Relaxed structures: Lu on InGaAs2(001)

The contact is strained to fit the semiconductor's face, in one or more orientations, and the learned potential PET-MAD chose the terminations. DFT then relaxed each cell, with the semiconductor's middle held.

A periodic cell with two interfaces (As29Ga12In13Lu30), relaxed in r2SCAN:
84
Lattice="4.1541 4.1541 0 -8.3083 4.1541 0 3.3133 -0.6143 41.4255" pbc="T T T"
As -6.231 4.154 0
As -2.077 4.154 0
As 2.077 4.154 0
In -2.077 2.077 1.597
In 2.077 2.077 1.597
In -2.077 6.231 1.597
As 0 2.077 3.195
As -4.154 6.231 3.195
As 0 6.231 3.195
Ga -4.154 4.154 4.557
Ga 0 4.154 4.557
Ga 4.154 4.154 4.557
As -6.225 4.129 5.95
As 2.084 4.138 5.912
As -2.08 4.186 5.935
In -2.287 2.074 7.47
In 2.224 2.069 7.522
In -2.08 6.232 7.614
As -0.046 2.11 9.069
As -4.214 6.202 9.487
As 0.057 6.259 9.468
Lu -1.989 4.214 10.345
Lu -6.277 4.081 10.415
Lu 2.083 4.153 10.373
Ga 0.067 2.055 11.53
As -1.493 6.223 12.208
Ga 2.503 2.04 12.312
Ga -2.507 2.126 12.25
Lu -0.223 4.132 13.602
Lu 3.895 4.26 13.67
Lu -4.44 4.112 13.759
As -2.237 2.24 14.738
As 1.668 1.947 14.764
As -2.789 6.321 14.758
Lu -0.239 2.063 16.777
Lu -6.135 3.814 16.819
Lu -2.635 4.457 16.764
Lu 3.231 2.76 16.905
Lu 0.613 5.378 16.969
Lu -4.056 3.225 19.599
Lu -0.773 3.936 19.59
Lu 2.631 4.817 19.571
Lu 1.739 1.539 19.685
Lu -3.115 6.476 19.677
Lu 0.607 5.322 22.12
Lu 3.189 2.936 22.35
Lu -0.273 2.06 22.446
Lu -5.956 3.73 22.503
Lu -2.685 4.458 22.479
In -0.516 4.218 24.751
As 3.814 4.278 24.863
As -4.601 4.261 25.083
Lu 1.746 2.145 25.24
Lu -2.595 2.164 25.421
Lu -2.596 6.328 25.405
Lu 3.765 4.27 27.701
Lu -0.386 4.315 27.83
As 1.584 2.239 27.878
Lu -4.826 4.305 28.03
As -2.681 6.282 28.137
In -2.515 2.24 28.728
In 2.203 3.759 30.303
As 2.803 0.385 30.732
In -0.533 3.236 30.771
Lu 4.974 2.416 30.855
Lu -3.629 2.796 31.734
As -1.543 5.187 32.472
As -1.196 1.476 32.786
Lu 1.613 1.555 32.888
Ga 3.646 3.285 33.81
Ga -4.89 3.741 34.126
Ga -0.924 3.517 34.213
As 1.317 3.51 35.359
As 5.472 3.573 35.478
As -2.924 3.529 35.607
In 1.236 1.463 37.103
In -2.918 5.617 37.103
In 1.236 5.617 37.103
As -0.841 1.463 38.7
As 3.313 1.463 38.7
As -0.841 5.617 38.7
Ga -4.995 3.54 40.063
Ga -0.841 3.54 40.063
Ga 3.313 3.54 40.063
